Relaxed point defects in RbVAgCuTe4 (Ama2)

Each is one defect in a periodic cell, named by the atoms that it adds and removes. Nearby atoms may have rearranged, and its site needn't be the most stable one. Unless it was free, the lattice is the bulk crystal's, which may come from another functional.

One Ag vacancy (Ag7Cu8Rb8Te32V8), relaxed in r2SCAN:
63
Lattice="8.185 0 -6.2939 0 0 12.5878 0 -20.3075 0" pbc="T T T"
Te 6.15 -20.281 -4.719
Te 8.111 -7.978 -4.419
Cu 4.094 -10.154 -3.093
V 6.145 -12.269 -3.03
Ag 6.113 -2.138 -3.023
Te 6.162 -14.413 -1.702
Te 2.046 -10.158 -1.556
Te 6.142 -10.154 -1.555
Rb 6.135 -6.251 -1.605
Te 4.191 -18.134 -1.314
Te 4 -2.138 -1.259
Cu 0.061 -20.272 0.086
Cu 4.032 -20.272 0.086
V 2.046 -18.142 0.075
Ag 6.147 -12.345 0.113
Ag 2.046 -7.978 0.123
V 6.123 -2.094 0.126
Rb 6.195 -16.476 1.494
Te 2.046 -16.15 1.516
Te 6.131 -4.228 1.477
Te 6.127 -20.281 1.575
Rb 2.046 -3.691 1.607
Te 2.046 -20.083 1.704
Te 0.074 -12.327 1.859
Te 4.018 -12.327 1.859
Te 4.166 -7.978 1.875
Te 8.113 -7.974 1.877
Cu 0.001 -10.157 3.196
Cu 4.092 -10.157 3.196
Cu 8.183 -10.154 3.201
V 6.132 -12.269 3.264
V 2.046 -8.04 3.27
Ag 6.165 -2.138 3.27
Te 6.115 -14.413 4.592
Rb 2.046 -14.14 4.623
Te 2.046 -5.896 4.606
Te 2.046 -10.161 4.736
Te 6.135 -10.154 4.739
Rb 6.142 -6.251 4.689
Te 0.104 -18.195 4.87
Te 3.988 -18.195 4.87
Te 8.086 -18.134 4.98
Te 0.051 -2.152 5.021
Te 4.041 -2.152 5.021
Cu 0.004 -20.265 6.337
Cu 4.089 -20.265 6.337
V 2.046 -18.221 6.425
Ag 6.13 -12.345 6.407
Ag 2.046 -7.976 6.411
V 6.154 -2.094 6.42
Te 2.046 -16.05 7.735
Rb 6.082 -16.476 7.788
Te 6.147 -4.228 7.771
Rb 2.046 -3.872 7.835
Te 2.046 -0.03 7.906
Te 0.074 -12.334 8.172
Te 4.018 -12.334 8.172
Te 4.164 -7.974 8.171
Ag 2.046 -18.119 9.545
V 2.046 -8.033 9.573
Te 2.046 -5.893 10.919
Rb 2.046 -14.13 11.004
Te 0.093 -2.138 11.328
